Relaxed structures from a DFT study of N on O's site next to interstitial F in SiO2 (P3221)

They can include metastable forms and reference structures, such as a clean host or a free molecule. Learned potentials proposed many of the starting structures, and made any amorphous part.

A periodic cell (FNO95Si48, charge +1, net moment 1 μB), relaxed in HSE06:
145
Lattice="-12.4556 4.3147 0 -2.4911 -12.9442 0 7.4733 4.3147 10.9336" pbc="T T T"
Si -6.179 -10.692 0.016
Si -8.626 -6.372 0.013
Si -3.677 -6.374 0.004
Si -11.138 -2.05 0.017
Si -6.155 -2.077 0.002
Si -8.612 2.18 0.058
Si -13.601 -6.184 0.164
O -12.244 2.565 0.641
O -4.71 -10.452 0.652
O -12.125 -6.07 0.709
O -7.206 -6.102 0.713
O -2.24 -6.111 0.682
O -9.721 -1.781 0.728
O -4.732 -1.823 0.71
O -7.22 2.425 0.801
O -9.68 -6.861 1.142
O -4.726 -6.822 1.143
O -12.211 -2.532 1.122
O -7.23 -2.527 1.115
O -2.248 -2.548 1.135
O -9.772 1.769 1.085
O -2.218 -11.029 1.204
O -4.696 1.828 1.198
Si -3.711 -10.846 1.847
Si -6.153 -6.564 1.845
Si -1.188 -6.585 1.808
Si -3.672 -2.264 1.839
Si -8.642 -2.249 1.833
Si -11.2 2.061 1.775
Si -11.079 -6.58 1.868
Si -6.121 2.036 1.917
O -1.674 -7.984 2.458
O -11.652 -7.935 2.508
O -6.648 -7.925 2.55
O -9.129 -3.608 2.549
O 0.733 -3.609 2.463
O -1.651 0.711 2.521
O -4.16 -3.607 2.579
O -6.554 0.67 2.645
O -3.622 -9.68 2.946
O -1.079 -5.453 2.95
O -8.495 -1.085 2.937
O -3.528 -1.083 2.928
O 1.417 -1.097 2.885
O -10.971 -5.43 2.978
O -6.03 -5.411 2.965
O -6.035 3.233 2.991
Si -2.614 -8.61 3.617
Si -0.15 -4.316 3.615
Si -2.592 0.014 3.638
Si -10.111 4.31 3.619
Si -7.577 -8.607 3.679
Si -10.053 -4.296 3.674
Si -5.112 -4.299 3.679
Si -7.578 -0.004 3.695
O -3.494 -7.451 4.291
O -1.086 -3.221 4.336
O -8.532 1.121 4.34
O -3.524 1.12 4.342
O 1.391 1.103 4.292
O -8.507 -7.497 4.386
O -11.021 -3.205 4.354
O -6.07 -3.206 4.375
O -1.696 -9.325 4.729
O 0.825 -4.984 4.711
O -1.646 -0.681 4.743
O -9.192 3.624 4.748
O -9.121 -4.973 4.802
O -4.199 -4.979 4.826
O -4.148 3.641 4.792
O -6.725 -0.709 4.868
Si 1.293 -6.339 5.443
Si -1.177 -2.052 5.441
Si 1.281 2.248 5.425
Si -3.676 -6.362 5.458
Si -8.661 -6.346 5.505
Si -6.223 -2.087 5.522
Si -8.675 2.273 5.46
Si -3.68 2.259 5.475
O 0.247 -1.822 6.149
O -9.737 -1.748 6.148
O 2.719 2.484 6.105
O -7.244 -6.089 6.239
O -2.286 -6.087 6.217
O -4.8 -1.828 6.237
O -2.271 2.509 6.207
O -7.25 2.56 6.156
O -4.753 -6.927 6.524
O 0.225 -6.784 6.565
O -7.282 -2.588 6.641
O -2.258 -2.483 6.563
O 2.736 -2.52 6.592
O -4.772 1.773 6.559
O 0.229 1.788 6.555
O -7.249 6.139 6.611
Si -6.147 -6.652 7.266
Si -1.187 -6.56 7.299
Si -8.73 -2.271 7.286
Si 1.302 -2.273 7.283
Si -3.654 -2.209 7.289
Si -1.175 2.05 7.294
Si 3.749 2.041 7.263
Si -6.191 2.057 7.262
O -6.714 0.689 7.944
O -1.643 -7.94 7.992
O 3.15 -7.929 7.968
O 0.823 -3.642 7.988
O -1.635 0.685 8.017
O 3.279 0.667 7.958
O -4.166 4.965 7.998
O -4.078 -3.583 8.055
O -5.879 -5.508 8.405
O 3.908 -5.454 8.43
O -1.064 -5.416 8.432
O -3.538 -1.073 8.418
O 1.41 -1.121 8.406
O -6.037 3.174 8.414
O -1.022 3.207 8.406
O 3.796 3.201 8.386
Si 2.246 -8.655 9.097
Si -4.879 -4.48 9.07
Si -0.106 -4.318 9.119
Si -7.622 0.003 9.075
Si -2.579 0.014 9.134
Si 2.363 -0.02 9.095
Si -5.109 4.282 9.119
Si -0.074 4.297 9.109
F -7.273 -3.54 9.53
O -1.036 -3.205 9.822
O -3.523 1.113 9.83
O 1.441 1.084 9.817
O -6.053 5.39 9.805
O -1.014 5.403 9.821
O 1.347 -7.555 9.851
N -6.035 -3.307 9.924
O 3.921 -3.253 9.853
O 0.821 -5.013 10.242
O -6.598 -0.694 10.151
O 3.314 -0.718 10.198
O -4.167 3.621 10.246
O 0.852 3.611 10.232
O 5.692 3.565 10.183
O -4.032 -5.028 10.288
O -1.674 -0.699 10.26
Si 6.242 2.235 10.911

A periodic cell (FNO95Si48), relaxed in HSE06:
145
Lattice="-12.4556 4.3147 0 -2.4911 -12.9442 0 7.4733 4.3147 10.9336" pbc="T T T"
Si -6.189 -10.675 0.013
Si -3.759 -6.4 0.016
Si -13.649 -6.348 0.003
Si -11.144 -2.066 0.012
Si -6.207 -2.046 0.003
Si -1.158 -2.008 0.006
Si -8.681 2.268 0.001
O -4.773 -10.409 0.73
O -12.232 -6.092 0.724
O -7.258 -6.109 0.73
O -2.337 -6.109 0.72
O -4.754 -1.792 0.65
O -7.26 2.516 0.715
O -9.74 -1.88 0.769
O -12.239 2.6 0.786
O -2.27 -2.541 1.047
O -2.269 -11.132 1.106
O -4.788 -6.914 1.149
O -9.747 -6.847 1.096
O -12.28 -2.524 1.055
O -9.755 1.799 1.109
O -4.772 1.787 1.117
O -7.225 -2.506 1.165
Si -3.687 -10.883 1.824
Si -11.157 -6.58 1.823
Si -6.2 -6.59 1.85
Si -1.231 -6.583 1.793
Si -3.686 -2.263 1.764
Si -6.195 2.037 1.828
Si -8.654 -2.307 1.875
Si -11.157 2.065 1.854
O -11.642 -7.95 2.517
O -1.681 -7.959 2.5
O -4.188 -3.618 2.47
O 0.801 -3.629 2.521
O -6.691 0.669 2.521
O -1.66 0.681 2.507
O -6.72 -7.932 2.568
O -9.09 -3.681 2.591
O -1.064 -5.439 2.916
O -3.535 -1.113 2.886
O -3.55 -9.746 2.961
O -11.003 -5.443 2.955
O -6.032 -5.426 2.955
O -8.551 -1.142 2.983
O 1.465 -1.132 3.002
O -6.062 3.177 2.96
Si -2.599 -8.638 3.639
Si -5.084 -4.306 3.619
Si -0.128 -4.343 3.63
Si -2.596 -0.025 3.611
Si -7.627 -8.664 3.678
Si -10.061 -4.361 3.686
Si -7.616 -0.018 3.652
Si -10.052 4.308 3.666
O -3.52 -7.52 4.342
O -1.078 -3.256 4.341
O -6.012 -3.209 4.348
O -8.585 1.075 4.33
O -3.532 1.072 4.328
O -8.576 -7.597 4.42
O -10.998 -3.245 4.369
O 1.471 1.099 4.372
O -4.098 -4.978 4.705
O 0.811 -5.041 4.74
O -1.664 -0.726 4.723
O -1.652 -9.323 4.751
O -9.16 -5.07 4.82
O -6.663 -0.689 4.771
O -9.096 3.626 4.771
O -4.173 3.581 4.769
Si -3.627 -6.335 5.43
Si -1.188 -2.085 5.443
Si -3.646 2.223 5.448
Si -8.686 -6.434 5.532
Si 1.315 -6.386 5.467
Si -6.167 -2.057 5.466
Si -8.655 2.234 5.451
Si 1.328 2.267 5.474
O -2.203 -6.093 6.139
O 0.248 -1.841 6.128
O -7.188 2.413 6.086
O -2.221 2.501 6.138
O -7.249 -6.186 6.215
O -9.716 -1.783 6.162
O -4.748 -1.784 6.178
O 2.745 2.541 6.188
O -4.699 -6.753 6.553
O 0.262 -6.84 6.603
O -7.236 -2.531 6.578
O -2.252 -2.512 6.575
O 2.747 -2.493 6.601
O -4.679 1.735 6.595
O 0.262 1.808 6.593
O -7.257 6.069 6.662
Si -6.132 1.987 7.224
Si -6.109 -6.553 7.29
Si -1.169 -6.562 7.286
Si -8.66 -2.261 7.283
Si 1.301 -2.262 7.274
Si -3.67 -2.24 7.287
Si -1.168 2.065 7.282
Si 3.768 2.057 7.339
O -1.678 -7.915 7.998
O 3.293 -7.938 7.98
O -4.143 -3.599 8.007
O 0.839 -3.628 7.992
O -6.676 0.684 7.994
O -1.647 0.704 7.995
O -3.949 5.003 8.039
O 3.22 0.726 8.054
N -5.98 3.287 8.332
O -6.027 -5.376 8.389
O -1.05 -5.402 8.399
O 3.928 -5.433 8.412
O -3.531 -1.078 8.395
O 1.363 -1.087 8.375
O -1.063 3.237 8.384
O 3.916 3.221 8.445
F 5.184 -0.927 8.901
Si 2.371 -8.61 9.119
Si -5.091 -4.286 9.115
Si -0.111 -4.302 9.109
Si -7.612 0.003 9.119
Si -2.593 0.018 9.107
Si 2.272 0 9.138
Si -0.133 4.336 9.106
Si -4.936 4.387 9.144
O 1.436 -7.503 9.819
O -6.031 -3.182 9.813
O -1.046 -3.186 9.797
O 3.876 -3.238 9.828
O -3.534 1.13 9.793
O 1.324 1.107 9.822
O -1.075 5.44 9.804
O -5.878 5.505 9.807
O -4.174 -4.99 10.239
O 0.798 -4.995 10.246
O -6.661 -0.669 10.236
O -1.679 -0.678 10.239
O 0.774 3.636 10.242
O 5.813 3.664 10.237
O 3.116 -0.733 10.303
O -4.059 3.666 10.285
Si -1.195 -2.05 10.932

A periodic cell (FNO95Si48, charge -1, net moment 1 μB), relaxed in HSE06:
145
Lattice="-12.4556 4.3147 0 -2.4911 -12.9442 0 7.4733 4.3147 10.9336" pbc="T T T"
Si -6.247 -10.718 0.046
Si -11.192 -2.039 0.018
Si -8.675 2.252 0.003
O -2.313 -6.176 0.598
O -12.276 -6.082 0.708
O -7.295 -6.096 0.744
O -4.797 -1.861 0.651
O -9.778 -1.77 0.737
O -7.253 2.491 0.719
O -12.235 2.578 0.685
O -4.83 -10.42 0.75
O -2.318 -11.108 1.068
O -9.782 -6.851 1.063
O -4.8 -6.877 1.058
O -12.274 -2.497 1.121
O -7.297 -2.512 1.114
O -2.274 -2.483 1.056
O -4.789 1.637 1.14
O -9.763 1.792 1.098
Si -3.719 -10.874 1.823
Si -11.194 -6.614 1.785
Si -6.19 -6.578 1.811
Si -1.273 -6.543 1.766
Si -8.71 -2.252 1.847
Si -3.704 -2.259 1.76
Si -6.196 2.002 1.837
Si -11.187 2.063 1.804
O -11.684 -7.996 2.443
O -1.704 -7.897 2.53
O -9.22 -3.617 2.534
O -4.119 -3.623 2.509
O 0.745 -3.619 2.455
O -1.68 0.7 2.534
O -6.668 -7.919 2.562
O -6.744 0.686 2.571
O -1.246 -5.297 2.784
O -3.615 -1.061 2.832
O -3.559 -9.718 2.934
O -11.009 -5.514 2.942
O -5.993 -5.415 2.911
O -5.998 3.178 2.917
O -8.57 -1.119 2.986
O 1.425 -1.134 2.95
Si -2.607 -8.631 3.645
Si -10.065 -4.422 3.649
Si -0.169 -4.367 3.557
Si -5.054 -4.32 3.62
Si -2.655 -0.024 3.601
Si -10.061 4.271 3.631
Si -7.575 -8.674 3.658
Si -7.646 -0.013 3.71
O -5.989 -3.216 4.323
O -3.583 1.069 4.339
O 1.487 1.089 4.327
O -8.542 -7.643 4.42
O -3.537 -7.546 4.384
O 0.77 -5.367 4.374
O -0.996 -3.301 4.426
O -11.034 -3.486 4.501
O -8.55 1.069 4.478
O -1.658 -9.35 4.73
O -9.023 -5.109 4.667
O -4.134 -5.016 4.745
O -1.773 -0.787 4.69
O -9.051 3.611 4.692
O -6.659 -0.721 4.773
O -4.117 3.586 4.751
Si 1.309 -6.466 5.393
Si 1.342 2.239 5.442
Si -8.632 -6.435 5.479
Si -3.641 -6.364 5.473
Si -6.155 -2.083 5.457
Si -1.16 -2.068 5.466
Si -3.627 2.227 5.458
Si -8.542 2.317 5.522
F 1.404 -3.629 6.014
O -9.694 -1.835 6.027
O -7.006 2.553 6.001
N 0.329 -1.63 6.118
O -2.165 2.479 6.08
O 2.761 2.53 6.141
O -7.201 -6.17 6.17
O -2.215 -6.093 6.161
O -4.752 -1.796 6.187
O -7.232 -2.593 6.542
O -4.695 -6.808 6.61
O 0.28 -6.767 6.595
O -2.256 -2.52 6.579
O 0.293 1.781 6.579
O -7.222 6.145 6.617
O -4.615 1.8 6.66
O 3.079 -2.196 6.866
Si 1.449 -2.403 7.187
Si -8.668 -2.259 7.194
Si -6.092 2.092 7.247
Si -6.128 -6.575 7.299
Si -1.135 -6.484 7.296
Si -3.66 -2.237 7.292
Si -1.136 2.075 7.255
Si 3.789 2.076 7.298
O 3.271 -7.899 7.95
O -4.153 -3.587 8.024
O 3.286 0.744 8.023
O -6.647 0.755 7.951
O -1.661 0.765 8.026
O -4.091 5.008 8.023
O -1.611 -7.826 8.058
O 3.946 -5.389 8.27
O -0.992 -5.278 8.341
O 1.066 -3.536 8.34
O 1.375 -1.1 8.311
O -1.017 3.299 8.296
O -6.026 -5.397 8.394
O -3.525 -1.057 8.387
O -6.019 3.262 8.359
O 3.9 3.259 8.391
Si -7.603 0.019 9.023
Si 2.291 -0.042 9.039
Si 2.352 -8.584 9.081
Si -5.09 -4.303 9.117
Si -2.607 0.047 9.116
Si -5.088 4.342 9.102
Si -0.096 4.355 9.088
Si -0.07 -4.242 9.176
O 1.423 -7.482 9.797
O 3.873 -3.261 9.758
O -6.05 -3.226 9.827
O -1.099 -3.161 9.796
O -3.568 1.132 9.824
O 1.349 1.056 9.791
O -1.068 5.416 9.814
O -6.019 5.471 9.772
O -6.672 -0.7 10.136
O -4.159 -5.008 10.228
O 3.238 -0.719 10.179
O -4.201 3.642 10.249
O 0.785 3.593 10.201
O 5.796 3.671 10.188
O -1.698 -0.64 10.256
O 0.633 -5.038 10.399
Si 3.719 -2.092 10.85
Si -6.209 -2.037 10.902
Si -1.221 -2.028 10.921
Si 1.24 2.21 10.898
Si 6.281 2.306 10.893

A periodic cell (FNO95Si48, charge +1, net moment 1 μB), relaxed in DD-r2SCAN (41.7% exact exchange):
145
Lattice="-12.2604 4.2471 0 -2.4521 -12.7414 0 7.3562 4.2471 10.7833" pbc="T T T"
Si -6.073 -10.5 0.012
Si -8.483 -6.249 0.008
Si -3.612 -6.247 0.005
Si -10.959 -2.003 0.015
Si -6.05 -2.022 -0.001
Si -8.462 2.167 0.05
Si -13.376 -6.056 0.172
O -4.596 -10.281 0.602
O -2.163 -6.014 0.638
O -12.013 2.526 0.599
O -11.9 -5.954 0.682
O -7.052 -6.006 0.665
O -9.526 -1.761 0.673
O -4.613 -1.794 0.657
O -7.054 2.387 0.74
O -11.98 -2.498 1.146
O -7.072 -2.488 1.139
O -9.573 1.747 1.109
O -2.149 -10.861 1.218
O -9.49 -6.754 1.154
O -4.61 -6.714 1.164
O -2.17 -2.514 1.154
O -4.574 1.794 1.215
Si -3.647 -10.698 1.815
Si -10.897 -6.499 1.844
Si -6.05 -6.484 1.819
Si -1.162 -6.502 1.786
Si -3.606 -2.253 1.812
Si -8.5 -2.241 1.805
Si -11.015 2.008 1.751
Si -6.011 1.977 1.885
O -11.497 -7.852 2.43
O -1.676 -7.894 2.397
O 0.705 -3.595 2.394
O -1.655 0.66 2.445
O -6.57 -7.844 2.475
O -9.013 -3.599 2.474
O -4.127 -3.594 2.503
O -6.482 0.613 2.562
O -3.595 -9.566 2.935
O -1.089 -5.4 2.943
O -8.402 -1.11 2.932
O -3.504 -1.107 2.924
O 1.361 -1.118 2.885
O -10.822 -5.392 2.984
O -5.971 -5.367 2.962
O -5.967 3.138 2.983
Si -7.491 -8.472 3.625
Si -2.61 -8.475 3.569
Si -9.924 -4.231 3.625
Si -5.066 -4.234 3.629
Si -0.175 -4.245 3.565
Si -7.493 -0.006 3.64
Si -2.585 0.016 3.585
Si -9.982 4.244 3.568
O -3.482 -7.302 4.199
O -1.093 -3.123 4.237
O -8.426 1.143 4.239
O -3.504 1.145 4.24
O 1.343 1.128 4.195
O -8.41 -7.34 4.28
O -10.88 -3.119 4.254
O -6.005 -3.119 4.284
O -1.703 -9.138 4.705
O 0.783 -4.866 4.686
O -1.65 -0.622 4.715
O -9.071 3.609 4.716
O -8.999 -4.85 4.775
O -4.158 -4.863 4.792
O -6.648 -0.659 4.831
O -4.113 3.629 4.764
Si -8.518 -6.227 5.426
Si -3.607 -6.239 5.383
Si 1.283 -6.22 5.367
Si -6.114 -2.028 5.447
Si -1.147 -1.99 5.365
Si -3.615 2.249 5.397
Si 1.267 2.235 5.351
Si -8.53 2.26 5.38
O 0.29 -1.783 6.025
O -9.536 -1.728 6.018
O -7.093 2.52 6.032
O 2.715 2.451 5.986
O -7.086 -6.004 6.11
O -2.194 -5.991 6.078
O -4.675 -1.783 6.102
O -2.189 2.475 6.075
O -4.625 -6.807 6.486
O 0.273 -6.683 6.519
O 2.735 -2.484 6.533
O -2.172 -2.442 6.512
O -4.652 1.744 6.508
O 0.268 1.749 6.501
O -7.117 -2.539 6.595
O -7.098 6.039 6.552
Si -6.042 -6.573 7.17
Si -1.157 -6.481 7.195
Si -8.583 -2.255 7.184
Si 1.292 -2.259 7.18
Si -3.587 -2.202 7.183
Si -6.085 2.002 7.161
Si -1.152 1.989 7.19
Si 3.698 1.988 7.16
O -1.649 -7.857 7.839
O 3.084 -7.842 7.824
O 0.781 -3.626 7.835
O -6.633 0.638 7.797
O 3.203 0.617 7.813
O -4.052 -3.586 7.872
O -1.655 0.627 7.858
O -4.123 4.837 7.85
O -5.835 -5.464 8.337
O -1.079 -5.371 8.348
O 3.804 -5.392 8.339
O 1.365 -1.146 8.327
O -5.977 3.085 8.334
O -1.036 3.107 8.329
O 3.71 3.115 8.3
O -3.515 -1.119 8.353
Si -4.83 -4.421 8.939
Si -7.539 0.008 8.945
Si 2.183 -8.517 8.97
Si -0.137 -4.249 8.989
Si -2.576 0.006 9.006
Si 2.296 -0.017 8.97
Si -5.06 4.211 8.993
Si -0.105 4.226 8.98
F -7.19 -3.443 9.401
O -1.052 -3.114 9.644
O 1.382 1.107 9.641
O -5.984 5.345 9.631
O -1.032 5.353 9.647
O 1.297 -7.392 9.673
O 3.826 -3.152 9.674
O -3.508 1.125 9.657
N -5.957 -3.224 9.769
O -6.529 -0.644 10.042
O 0.778 -4.89 10.136
O 3.235 -0.655 10.101
O 5.572 3.548 10.083
O -4.132 3.599 10.141
O 0.813 3.597 10.126
O -3.983 -4.912 10.165
O -1.669 -0.643 10.152
Si 6.152 2.222 10.761

A periodic cell (FNO95Si48), relaxed in DD-r2SCAN (41.7% exact exchange):
145
Lattice="-12.2604 4.2471 0 -2.4521 -12.7414 0 7.3562 4.2471 10.7833" pbc="T T T"
Si -6.078 -10.487 0.008
Si -3.686 -6.271 0.01
Si -13.419 -6.219 0
Si -8.518 -6.245 0.001
Si -10.95 -2.008 0.014
Si -6.098 -1.988 0.004
Si -8.529 2.258 0.001
O -4.633 -1.759 0.602
O -4.648 -10.243 0.675
O -11.989 -5.987 0.672
O -7.093 -6.017 0.683
O -2.244 -6.006 0.654
O -9.531 -1.84 0.716
O -7.093 2.482 0.662
O -11.992 2.553 0.72
O -2.182 -10.95 1.13
O -9.545 -6.742 1.124
O -12.032 -2.484 1.088
O -2.186 -2.5 1.071
O -9.547 1.771 1.136
O -4.647 1.755 1.138
O -4.657 -6.788 1.176
O -7.059 -2.465 1.191
Si -3.616 -2.247 1.738
Si -3.615 -10.731 1.795
Si -10.971 -6.497 1.797
Si -6.086 -6.504 1.828
Si -1.199 -6.497 1.763
Si -8.501 -2.289 1.85
Si -10.968 2.01 1.824
Si -6.082 1.986 1.8
O -11.49 -7.863 2.443
O -1.687 -7.868 2.422
O -4.146 -3.6 2.398
O 0.767 -3.61 2.447
O -1.652 0.63 2.429
O -6.623 -7.849 2.5
O -8.972 -3.662 2.516
O -6.61 0.625 2.452
O -1.08 -5.387 2.91
O -3.505 -1.132 2.882
O -3.526 -9.628 2.953
O -10.859 -5.396 2.953
O -5.968 -5.371 2.955
O -8.439 -1.161 2.981
O 1.407 -1.147 2.988
O -5.989 3.094 2.951
Si -7.532 -8.523 3.628
Si -2.592 -8.496 3.584
Si -9.932 -4.289 3.635
Si -0.156 -4.27 3.578
Si -5.033 -4.231 3.569
Si -7.524 -0.012 3.603
Si -2.581 -0.019 3.556
Si -9.931 4.245 3.61
O -3.497 -7.357 4.242
O -1.089 -3.156 4.239
O -8.48 1.1 4.238
O -3.5 1.107 4.218
O -8.467 -7.427 4.314
O -10.854 -3.149 4.268
O -5.947 -3.11 4.25
O 1.412 1.125 4.27
O -1.653 -9.128 4.716
O -4.059 -4.85 4.679
O 0.77 -4.916 4.712
O -1.663 -0.664 4.697
O -6.58 -0.628 4.743
O -8.985 3.612 4.736
O -9.042 -4.941 4.793
O -4.14 3.569 4.751
Si 1.303 -6.259 5.39
Si -3.559 -6.207 5.353
Si -6.059 -1.994 5.392
Si -1.158 -2.023 5.366
Si -8.514 2.226 5.375
Si -3.583 2.21 5.372
Si 1.314 2.261 5.393
Si -8.541 -6.306 5.454
O -2.122 -5.994 6.014
O 0.288 -1.804 6.005
O -9.522 -1.75 6.041
O -7.039 2.387 5.964
O -2.151 2.464 6.026
O -7.094 -6.084 6.092
O -4.628 -1.747 6.057
O 2.745 2.507 6.057
O 0.302 -6.733 6.547
O -4.577 -6.642 6.504
O -7.079 -2.487 6.525
O -2.171 -2.47 6.521
O 2.745 -2.452 6.548
O -4.572 1.686 6.524
O 0.299 1.788 6.536
O -7.104 5.969 6.6
Si -6.03 1.925 7.114
Si -6.001 -6.469 7.191
Si -1.142 -6.482 7.183
Si -8.516 -2.249 7.183
Si -3.6 -2.224 7.188
Si 1.287 -2.247 7.174
Si -1.141 2.012 7.184
Si 3.714 2.004 7.23
O 3.217 -7.859 7.826
O -1.677 -7.833 7.846
O 0.797 -3.614 7.841
O -6.616 0.629 7.836
O -4.102 -3.583 7.857
O -1.64 0.649 7.85
O 3.129 0.679 7.894
O -3.907 4.884 7.894
O -1.065 -5.358 8.32
O 3.832 -5.395 8.34
O -5.959 -5.33 8.314
O -3.501 -1.1 8.322
O 1.306 -1.113 8.3
O -1.077 3.147 8.31
N -5.905 3.182 8.254
O 3.824 3.132 8.358
F 5.057 -0.924 8.744
Si 2.304 -8.477 8.987
Si -5.037 -4.216 8.99
Si -0.14 -4.236 8.982
Si -7.531 0.001 8.993
Si -2.575 0.018 8.985
Si 2.202 0.001 9.01
Si -4.884 4.316 9.016
Si -0.159 4.27 8.98
O 1.387 -7.348 9.643
O -5.961 -3.089 9.641
O -1.058 -3.099 9.627
O -3.497 1.155 9.625
O -5.825 5.446 9.627
O -1.083 5.398 9.632
O 3.775 -3.156 9.663
O 1.273 1.129 9.655
O -4.13 -4.866 10.137
O 0.762 -4.877 10.139
O -6.577 -0.612 10.125
O -1.672 -0.627 10.139
O 0.74 3.623 10.137
O 5.697 3.642 10.124
O 3.049 -0.678 10.188
O -4.017 3.652 10.181
Si 6.228 2.289 10.781

A periodic cell (FNO95Si48, charge -1, net moment 1 μB), relaxed in DD-r2SCAN (41.7% exact exchange):
145
Lattice="-12.2604 4.2471 0 -2.4521 -12.7414 0 7.3562 4.2471 10.7833" pbc="T T T"
Si -1.128 -1.98 0
Si -8.525 2.219 0.042
Si -10.96 -1.984 0.055
O -2.186 -6.07 0.557
O -11.996 -5.991 0.649
O -4.646 -1.861 0.557
O -4.63 -10.231 0.662
O -7.1 -6.017 0.701
O -9.527 -1.749 0.717
O -11.969 2.482 0.698
O -7.079 2.462 0.669
O -9.551 -6.815 1.013
O -2.185 -10.948 1.124
O -4.632 -6.75 1.115
O -2.175 -2.447 1.113
O -4.622 1.756 1.118
O -7.085 -2.498 1.166
O -11.996 -2.422 1.192
O -9.527 1.76 1.199
Si -10.951 -6.551 1.731
Si -3.633 -2.24 1.73
Si -3.613 -10.713 1.797
Si -6.049 -6.5 1.803
Si -1.209 -6.418 1.771
Si -6.046 1.993 1.798
Si -8.503 -2.227 1.851
Si -10.966 2 1.857
O -11.495 -7.9 2.383
O -6.549 -7.849 2.496
O -1.671 -7.767 2.497
O -9.025 -3.58 2.516
O -4.084 -3.59 2.453
O 0.785 -3.606 2.51
O -6.561 0.643 2.47
O -1.688 0.677 2.464
O -1.242 -5.186 2.785
O -3.615 -1.047 2.795
O -3.497 -9.584 2.923
O -10.766 -5.475 2.895
O -5.92 -5.372 2.932
O -5.932 3.116 2.928
O -8.394 -1.099 2.98
O 1.387 -1.115 2.978
Si -2.69 0.024 3.534
Si -7.479 -8.511 3.618
Si -2.581 -8.47 3.607
Si -9.912 -4.338 3.609
Si -5.001 -4.245 3.587
Si -0.21 -4.248 3.593
Si -7.465 0.026 3.642
Si -9.909 4.241 3.6
O -5.927 -3.125 4.242
O -3.606 1.161 4.19
O 1.465 1.157 4.246
O -8.431 -7.418 4.281
O -3.526 -7.376 4.287
O -10.921 -3.358 4.336
O -1.026 -3.1 4.339
O -8.325 1.152 4.358
O 0.563 -5.229 4.561
O -1.655 -9.13 4.731
O -8.95 -4.945 4.73
O -4.085 -4.881 4.736
O -1.874 -0.669 4.701
O -6.51 -0.644 4.737
O -8.911 3.639 4.688
O -4.106 3.614 4.773
Si 1.231 -6.398 5.373
Si -8.503 -6.305 5.425
Si -3.579 -6.238 5.408
Si -6.046 -2.019 5.39
Si -1.17 -1.918 5.421
Si -3.588 2.231 5.381
Si 1.329 2.256 5.396
F 1.505 -3.2 5.522
Si -8.366 2.335 5.452
O -6.846 2.567 5.942
O -9.578 -1.819 5.969
O -2.111 2.426 5.954
O -7.062 -6.079 6.074
O -2.137 -6.017 6.05
O -4.641 -1.79 6.104
N 0.298 -1.403 6.059
O 2.754 2.522 6.066
O -7.113 -2.519 6.468
O 0.313 1.786 6.543
O 0.287 -6.82 6.595
O -4.586 -6.701 6.563
O -2.17 -2.444 6.571
O -4.511 1.75 6.599
O -7.083 5.991 6.564
O 3.087 -2.149 6.802
Si 1.442 -2.323 6.969
Si -8.549 -2.253 7.116
Si -6.029 -6.505 7.212
Si -1.141 -6.483 7.219
Si -3.597 -2.234 7.233
Si -5.982 2.029 7.175
Si -1.143 1.998 7.158
Si 3.734 1.995 7.218
O 3.222 -7.85 7.818
O 0.932 -3.644 7.812
O -6.575 0.685 7.805
O -1.706 -7.811 7.902
O -4.089 -3.603 7.9
O -1.686 0.666 7.852
O 3.165 0.661 7.858
O -4.049 4.872 7.887
O 3.841 -5.358 8.224
O -5.963 -5.365 8.332
O -1.015 -5.327 8.307
O 1.364 -1.247 8.299
O -5.915 3.13 8.339
O -1.114 3.155 8.267
O -3.53 -1.099 8.365
O 3.859 3.114 8.358
Si -0.041 -4.202 8.918
Si 2.23 -0.099 8.929
Si -7.511 0.006 8.915
Si 2.329 -8.488 8.982
Si -5.034 -4.258 9.01
Si -2.589 0.023 9.008
Si -0.184 4.231 8.992
Si -5.005 4.252 9.011
O 1.414 -7.362 9.646
O 3.796 -3.178 9.615
O -0.978 -3.071 9.556
O 1.284 1.009 9.632
O -5.924 5.394 9.644
O -5.969 -3.145 9.661
O -3.503 1.138 9.702
O -1.104 5.325 9.705
O -6.581 -0.659 10.046
O 0.792 -4.871 10.124
O 3.204 -0.667 10.088
O -1.654 -0.622 10.134
O 0.733 3.519 10.089
O 5.739 3.632 10.108
O -4.131 -4.921 10.15
O -4.099 3.625 10.168
Si -1.131 -2.01 10.732
Si 3.712 -2.033 10.723
Si 1.247 2.152 10.741
Si 1.299 -6.231 10.772
Si -6.07 -1.99 10.763
